Relaxed structures: Fm-3m PbS(111) on Pnnm FeP2(010)

6 cells of PbS(111) on 7 of FeP2(010), with [1-21] along [10-2]; the film is strained by +3.2% and −1.5% in the plane and −0.9% along its normal. The learned potential PET-MAD placed the film on the substrate, for up to three pairs of terminations. DFT then relaxed up to 6 Å on each side of the interface, with the rest of the substrate held and the rest of the film rigid, and the same atoms of each slab alone.

The interface (56 Fe, 112 P, 42 Pb and 42 S atoms), relaxed in r2SCAN+rVV10:
252
Lattice="-5.4215 4.9182 0 -8.1323 -9.8365 0 0 0 60.48" pbc="T T F"
P -10.842 -5.731 6.998
P -8.131 -5.731 6.998
P -5.42 -5.731 6.998
P -8.131 -0.813 6.998
P -5.42 -0.813 6.998
P -2.709 -0.813 6.998
P -5.42 4.105 6.998
Fe -9.489 -7.296 7.832
Fe -6.778 -7.296 7.832
Fe -9.489 -2.378 7.832
Fe -6.778 -2.378 7.832
Fe -4.067 -2.378 7.832
Fe -6.778 2.54 7.832
Fe -4.067 2.54 7.832
P -8.132 -8.938 8.444
P -10.842 -4.019 8.444
P -8.132 -4.019 8.444
P -5.421 -4.019 8.444
P -8.132 0.899 8.444
P -5.421 0.899 8.444
P -2.71 0.899 8.444
P -9.488 -6.527 9.815
P -6.777 -6.527 9.815
P -9.488 -1.609 9.815
P -6.777 -1.609 9.815
P -4.066 -1.609 9.815
P -1.356 -1.609 9.815
P -4.066 3.309 9.815
Fe -8.132 -9.831 10.53
Fe -10.842 -4.913 10.53
Fe -8.132 -4.913 10.53
Fe -5.421 -4.913 10.53
Fe -8.132 0.005 10.53
Fe -5.421 0.005 10.53
Fe -2.71 0.005 10.53
P -9.487 -8.23 11.26
P -12.197 -3.312 11.26
P -9.487 -3.312 11.26
P -6.776 -3.312 11.26
P -4.065 -3.312 11.26
P -6.776 1.606 11.26
P -4.065 1.606 11.26
P -10.843 -5.758 12.586
P -8.132 -5.758 12.586
P -5.421 -5.758 12.586
P -8.132 -0.84 12.586
P -5.421 -0.84 12.586
P -2.711 -0.84 12.586
P -5.421 4.078 12.586
Fe -9.488 -7.377 13.321
Fe -6.777 -7.377 13.321
Fe -9.488 -2.459 13.321
Fe -6.777 -2.459 13.321
Fe -4.066 -2.459 13.321
Fe -6.777 2.459 13.321
Fe -4.066 2.459 13.321
P -8.132 -8.996 14.055
P -10.843 -4.078 14.055
P -8.132 -4.078 14.055
P -5.421 -4.078 14.055
P -8.132 0.84 14.055
P -5.421 0.84 14.055
P -2.711 0.84 14.055
P -9.488 -6.537 15.397
P -6.777 -6.537 15.397
P -9.488 -1.619 15.397
P -6.777 -1.619 15.397
P -4.066 -1.619 15.397
P -1.355 -1.619 15.397
P -4.066 3.299 15.397
Fe -10.843 -4.918 16.131
Fe -8.132 -4.918 16.131
Fe -5.421 -4.918 16.131
Fe -8.132 0 16.131
Fe -5.421 0 16.131
Fe -2.711 0 16.131
Fe 0 0 16.131
P -9.488 -8.217 16.866
P -12.198 -3.299 16.866
P -9.488 -3.299 16.866
P -6.777 -3.299 16.866
P -4.066 -3.299 16.866
P -6.777 1.619 16.866
P -4.066 1.619 16.866
P -10.843 -5.758 18.207
P -8.132 -5.758 18.207
P -5.421 -5.758 18.207
P -8.132 -0.84 18.207
P -5.421 -0.84 18.207
P -2.711 -0.84 18.207
P -5.421 4.078 18.207
Fe -9.488 -7.377 18.942
Fe -6.777 -7.377 18.942
Fe -9.488 -2.459 18.942
Fe -6.777 -2.459 18.942
Fe -4.066 -2.459 18.942
Fe -6.777 2.459 18.942
Fe -4.066 2.459 18.942
P -8.132 -8.996 19.676
P -10.843 -4.078 19.676
P -8.132 -4.078 19.676
P -5.421 -4.078 19.676
P -8.132 0.84 19.676
P -5.421 0.84 19.676
P -2.711 0.84 19.676
P -9.488 -6.537 21.018
P -6.777 -6.537 21.018
P -9.488 -1.619 21.018
P -6.777 -1.619 21.018
P -4.066 -1.619 21.018
P -1.355 -1.619 21.018
P -4.066 3.299 21.018
Fe -10.843 -4.918 21.752
Fe -8.132 -4.918 21.752
Fe -5.421 -4.918 21.752
Fe -8.132 0 21.752
Fe -5.421 0 21.752
Fe -2.711 0 21.752
Fe 0 0 21.752
P -9.488 -8.217 22.487
P -12.198 -3.299 22.487
P -9.488 -3.299 22.487
P -6.777 -3.299 22.487
P -4.066 -3.299 22.487
P -6.777 1.619 22.487
P -4.066 1.619 22.487
P -10.846 -5.775 23.817
P -8.128 -5.773 23.825
P -5.416 -5.775 23.829
P -8.131 -0.859 23.826
P -5.42 -0.859 23.828
P -2.708 -0.853 23.83
P -5.424 4.066 23.83
Fe -9.489 -7.385 24.549
Fe -6.773 -7.387 24.567
Fe -9.485 -2.472 24.565
Fe -6.774 -2.475 24.565
Fe -4.058 -2.467 24.566
Fe -6.774 2.454 24.57
Fe -4.069 2.454 24.555
P -8.132 -8.988 25.292
P -10.84 -4.083 25.281
P -8.134 -4.086 25.295
P -5.413 -4.082 25.289
P -8.121 0.836 25.285
P -5.418 0.838 25.288
P -2.711 0.842 25.293
P -9.489 -6.54 26.614
P -4.084 3.301 26.64
P -6.76 -6.557 26.684
P -9.485 -1.652 26.682
P -6.771 -1.632 26.661
P -4.047 -1.616 26.675
P -1.349 -1.622 26.702
Fe -10.842 -4.901 27.248
Fe -8.123 -9.754 27.282
Fe -8.146 -4.906 27.284
Fe -5.402 -4.865 27.265
Fe -8.106 0.024 27.251
Fe -5.412 0.034 27.264
Fe -2.712 0.062 27.3
P -9.498 -8.169 28.095
P -6.817 -3.356 28.084
P -3.996 -3.353 28.088
P -4.101 1.647 28.149
P -12.129 -3.324 28.181
P -9.522 -3.333 28.211
P -6.752 1.587 28.2
Pb -8.147 -6.22 30.181
Pb -2.613 0.063 30.432
Pb -5.481 -2.72 30.508
S -5.816 -5.225 31.407
S -8.522 -8.685 31.61
S -9.84 -4.904 31.755
S -4.329 1.552 31.766
S -3.027 -2.213 31.922
S -7.246 -1.429 32.002
Pb -10.302 -7.175 33.343
Pb -7.666 -3.878 33.382
Pb -8.983 0.218 33.44
Pb -11.639 -3.135 33.452
Pb -4.894 -0.572 33.512
Pb -6.191 3.443 33.482
S -7.945 -6.444 35.135
S -12.044 -5.398 35.102
S -9.413 -2.231 35.121
S -6.685 1.126 35.118
S -5.32 -3.131 35.231
S -2.495 0.12 35.173
Pb -8.426 -8.765 36.833
Pb -5.715 -5.486 36.833
Pb -9.781 -4.666 36.833
Pb -3.005 -2.207 36.833
Pb -7.071 -1.388 36.833
Pb -4.36 1.891 36.833
S -10.233 -7.126 38.533
S -7.522 -3.847 38.533
S -11.589 -3.027 38.533
S -4.812 -0.568 38.533
S -8.878 0.252 38.533
S -6.167 3.531 38.533
Pb -7.974 -6.306 40.233
Pb -12.04 -5.486 40.233
Pb -5.263 -3.027 40.233
Pb -9.33 -2.207 40.233
Pb -2.553 0.252 40.233
Pb -6.619 1.072 40.233
S -8.426 -8.765 41.933
S -5.715 -5.486 41.933
S -9.781 -4.666 41.933
S -3.005 -2.207 41.933
S -7.071 -1.388 41.933
S -4.36 1.891 41.933
Pb -10.233 -7.126 43.633
Pb -7.522 -3.847 43.633
Pb -11.589 -3.027 43.633
Pb -4.812 -0.568 43.633
Pb -8.878 0.252 43.633
Pb -6.167 3.531 43.633
S -7.974 -6.306 45.332
S -12.04 -5.486 45.332
S -5.263 -3.027 45.332
S -9.33 -2.207 45.332
S -2.553 0.252 45.332
S -6.619 1.072 45.332
Pb -8.426 -8.765 47.032
Pb -5.715 -5.486 47.032
Pb -9.781 -4.666 47.032
Pb -3.005 -2.207 47.032
Pb -7.071 -1.388 47.032
Pb -4.36 1.891 47.032
S -11.619 -2.89 48.71
S -8.909 0.389 48.71
S -6.198 3.668 48.71
S -10.155 -7.165 48.782
S -7.444 -3.886 48.782
S -4.734 -0.607 48.782
Pb -7.936 -6.25 50.437
Pb -5.225 -2.972 50.437
Pb -2.514 0.307 50.437
Pb -11.947 -5.442 50.458
Pb -9.237 -2.163 50.458
Pb -6.526 1.116 50.458
S -9.788 -4.428 52.082
S -7.077 -1.149 52.082
S -4.367 2.13 52.082
S -8.261 -8.843 52.252
S -5.55 -5.564 52.252
S -2.839 -2.285 52.252
Pb -11.426 -3.048 53.57
Pb -8.715 0.23 53.57
Pb -6.004 3.509 53.57

The strained slab of Fm-3m PbS(111) alone (42 Pb and 42 S atoms), relaxed in r2SCAN+rVV10:
84
Lattice="-5.4215 4.9182 0 -8.1323 -9.8365 0 0 0 38.4" pbc="T T F"
Pb -8.098 -6.333 7.613
Pb -5.388 -3.054 7.614
Pb -2.676 0.225 7.613
S -8.525 -8.745 8.905
S -5.815 -5.466 8.906
S -3.104 -2.188 8.905
S -9.761 -4.935 9.067
S -7.05 -1.656 9.067
S -4.339 1.622 9.066
Pb -10.306 -7.201 10.675
Pb -7.596 -3.922 10.675
Pb -11.608 -3.123 10.732
Pb -4.885 -0.643 10.675
Pb -8.897 0.156 10.732
Pb -6.187 3.435 10.732
S -7.919 -6.482 12.432
S -12.075 -5.492 12.359
S -5.208 -3.204 12.432
S -9.364 -2.213 12.36
S -2.497 0.075 12.431
S -6.653 1.066 12.359
Pb -8.395 -8.808 14.101
Pb -5.684 -5.529 14.101
Pb -9.75 -4.709 14.101
Pb -2.973 -2.25 14.101
Pb -7.039 -1.43 14.101
Pb -4.328 1.848 14.101
S -10.202 -7.168 15.801
S -7.491 -3.89 15.801
S -11.557 -3.07 15.801
S -4.78 -0.611 15.801
S -8.846 0.209 15.801
S -6.136 3.488 15.801
Pb -7.943 -6.349 17.501
Pb -12.009 -5.529 17.501
Pb -5.232 -3.07 17.501
Pb -9.298 -2.25 17.501
Pb -2.521 0.209 17.501
Pb -6.587 1.029 17.501
S -8.395 -8.808 19.201
S -5.684 -5.529 19.201
S -9.75 -4.709 19.201
S -2.973 -2.25 19.201
S -7.039 -1.43 19.201
S -4.328 1.848 19.201
Pb -10.202 -7.168 20.9
Pb -7.491 -3.89 20.9
Pb -11.557 -3.07 20.9
Pb -4.78 -0.611 20.9
Pb -8.846 0.209 20.9
Pb -6.136 3.488 20.9
S -7.943 -6.349 22.6
S -12.009 -5.529 22.6
S -5.232 -3.07 22.6
S -9.298 -2.25 22.6
S -2.521 0.209 22.6
S -6.587 1.029 22.6
Pb -8.395 -8.808 24.3
Pb -5.684 -5.529 24.3
Pb -9.75 -4.709 24.3
Pb -2.973 -2.25 24.3
Pb -7.039 -1.43 24.3
Pb -4.328 1.848 24.3
S -10.124 -7.207 26.049
S -7.413 -3.929 26.049
S -11.588 -2.932 25.978
S -4.702 -0.65 26.049
S -8.877 0.346 25.978
S -6.166 3.625 25.978
Pb -7.904 -6.293 27.704
Pb -11.916 -5.485 27.725
Pb -5.194 -3.014 27.704
Pb -9.205 -2.206 27.725
Pb -2.483 0.264 27.704
Pb -6.495 1.073 27.725
S -9.757 -4.47 29.35
S -7.046 -1.192 29.35
S -4.335 2.087 29.35
S -8.229 -8.886 29.519
S -5.518 -5.607 29.519
S -2.808 -2.328 29.519
Pb -11.394 -3.091 30.838
Pb -8.684 0.188 30.838
Pb -5.973 3.466 30.838
